Relaxed point defects in Ca4AgIn12 (Im-3m)

Each is one defect in a periodic cell, named by the atoms that it adds and removes. Nearby atoms may have rearranged, and its site needn't be the most stable one. Unless it was free, the lattice is the bulk crystal's, which may come from another functional.

One In vacancy (Ag3Ca12In35), relaxed in r2SCAN:
50
Lattice="0 -9.5655 0 -14.3482 4.7827 -4.7827 -28.6964 0 -19.131" pbc="T T T"
In -38.322 0 -21.953
In -38.471 -4.783 -21.639
Ca -35.964 -2.397 -21.528
Ca -35.964 2.397 -21.528
In -30.989 -4.783 -19.131
In -33.497 -2.345 -19.131
In -35.588 0 -19.131
In -31.21 0 -19.131
In -33.497 2.345 -19.131
In -28.69 0 -16.861
In -28.768 -4.783 -16.814
Ca -26.36 -7.122 -16.688
Ca -31.159 -2.413 -16.718
Ca -26.36 -2.443 -16.688
Ca -31.159 2.413 -16.718
In -23.974 -7.605 -14.348
In -26.833 -4.783 -14.348
Ag -24.046 -4.783 -14.348
In -23.974 -1.96 -14.348
In -26.498 0 -14.348
In -21.606 0 -14.348
In -19.211 0 -12.366
In -19.149 -4.783 -12.003
Ca -21.616 -2.386 -11.952
Ca -21.616 2.386 -11.952
In -24.123 0 -11.84
In -23.974 -4.783 -11.526
In -14.419 -7.1 -9.565
In -16.641 -4.783 -9.565
In -19.211 -2.801 -9.565
In -14.419 -2.466 -9.565
Ag -19.125 0 -9.565
In -16.359 0 -9.565
In -19.211 2.801 -9.565
Ca -12.011 -7.226 -7.226
Ca -16.811 -2.37 -7.196
Ca -12.011 -2.339 -7.226
Ca -16.811 2.37 -7.196
In -14.342 -4.783 -7.053
In -14.419 0 -7.1
In -9.775 -7.058 -4.783
Ag -11.953 -4.783 -4.783
In -7.573 -4.783 -4.783
In -14.342 -2.513 -4.783
In -9.775 -2.508 -4.783
In -12.149 0 -4.783
In -7.258 0 -4.783
In -14.342 2.513 -4.783
In -4.8 0 -2.345
In -4.863 -4.783 -1.982

One Ca vacancy (Ag3Ca11In36), relaxed in r2SCAN:
50
Lattice="0 -9.5655 0 -14.3482 4.7827 -4.7827 -28.6964 0 -19.131" pbc="T T T"
In -38.332 -0.06 -21.813
In -38.359 -4.67 -21.539
Ca -35.901 2.408 -21.494
In -28.626 -6.884 -19.071
In -31.061 -4.826 -19.139
In -33.477 -2.396 -19.126
In -35.451 -0.008 -19.139
In -31.508 0.008 -19.123
In -33.481 2.396 -19.136
Ca -31.058 -2.408 -16.768
In -28.599 -4.895 -16.723
Ca -26.305 -2.391 -16.74
Ca -31.111 2.397 -16.734
In -28.626 0.06 -16.449
In -26.305 0.108 -14.457
In -28.599 2.408 -14.461
In -23.984 -7.465 -14.408
In -26.606 -4.837 -14.403
In -28.679 -2.422 -14.389
In -21.549 -9.522 -14.34
In -23.937 -1.914 -14.349
Ag -23.852 -4.684 -14.249
In -19.143 0.005 -12.35
In -19.133 -4.787 -11.952
Ca -21.559 -2.405 -11.97
In -23.931 0.041 -11.926
Ca -21.553 2.42 -11.94
In -23.937 -4.784 -11.48
In -16.713 -4.791 -9.609
In -19.143 -2.784 -9.561
Ag -19.131 0 -9.565
In -16.352 -0.005 -9.57
In -19.119 2.784 -9.57
In -14.325 -4.782 -7.651
Ca -11.957 -7.174 -7.174
Ca -16.709 -2.42 -7.19
Ca -11.957 -2.391 -7.174
In -14.331 -0.041 -7.205
Ca -16.703 2.405 -7.16
Ag -14.41 4.684 -4.882
In -7.562 -4.778 -4.778
In -14.325 1.914 -4.782
In -9.583 -7.143 -4.742
In -11.656 -4.728 -4.728
In -9.663 -2.408 -4.67
In -11.957 -0.108 -4.674
In -7.201 0.008 -4.739
Ca -7.151 -2.397 -2.397
In -4.781 0.005 -2.396
In -4.771 -4.788 -1.998

One Ag vacancy (Ag2Ca12In36), relaxed in r2SCAN:
50
Lattice="0 -9.5655 0 -14.3482 4.7827 -4.7827 -28.6964 0 -19.131" pbc="T T T"
In -38.258 0 -21.936
In -38.332 -4.783 -21.566
In -30.954 -4.783 -19.131
In -33.409 -2.347 -19.131
In -35.495 0 -19.131
In -31.097 0 -19.131
In -33.409 2.347 -19.131
In -28.696 -4.783 -16.792
In -28.696 0 -16.781
Ca -26.3 -7.141 -16.706
Ca -31.093 -2.425 -16.706
Ca -26.3 -2.425 -16.706
Ca -31.093 2.425 -16.706
In -23.91 -7.588 -14.348
In -26.735 -4.783 -14.348
Ag -23.952 -4.783 -14.348
In -23.91 -1.978 -14.348
In -26.439 0 -14.348
In -21.522 0 -14.348
In -19.135 0 -12.37
In -19.061 -4.783 -12.001
Ca -21.522 -2.391 -11.957
Ca -21.522 2.391 -11.957
In -23.984 0 -11.913
In -23.91 -4.783 -11.543
In -14.348 -7.122 -9.565
In -16.606 -4.783 -9.565
In -19.135 -2.805 -9.565
In -14.348 -2.444 -9.565
Ag -19.093 0 -9.565
In -16.309 0 -9.565
In -19.135 2.805 -9.565
Ca -11.951 -7.208 -7.208
Ca -16.745 -2.358 -7.208
Ca -11.951 -2.358 -7.208
Ca -16.745 2.358 -7.208
In -14.348 -4.783 -7.132
In -14.348 0 -7.122
In -9.635 -7.13 -4.783
In -11.948 -4.783 -4.783
In -7.55 -4.783 -4.783
In -9.635 -2.436 -4.783
In -12.091 0 -4.783
In -7.174 0 -4.783
Ca -7.174 -2.391 -2.391
Ca -7.174 2.391 -2.391
In -4.713 0 -2.347
In -4.787 -4.783 -1.978
In 0 -7.216 0
In 0 -2.35 0
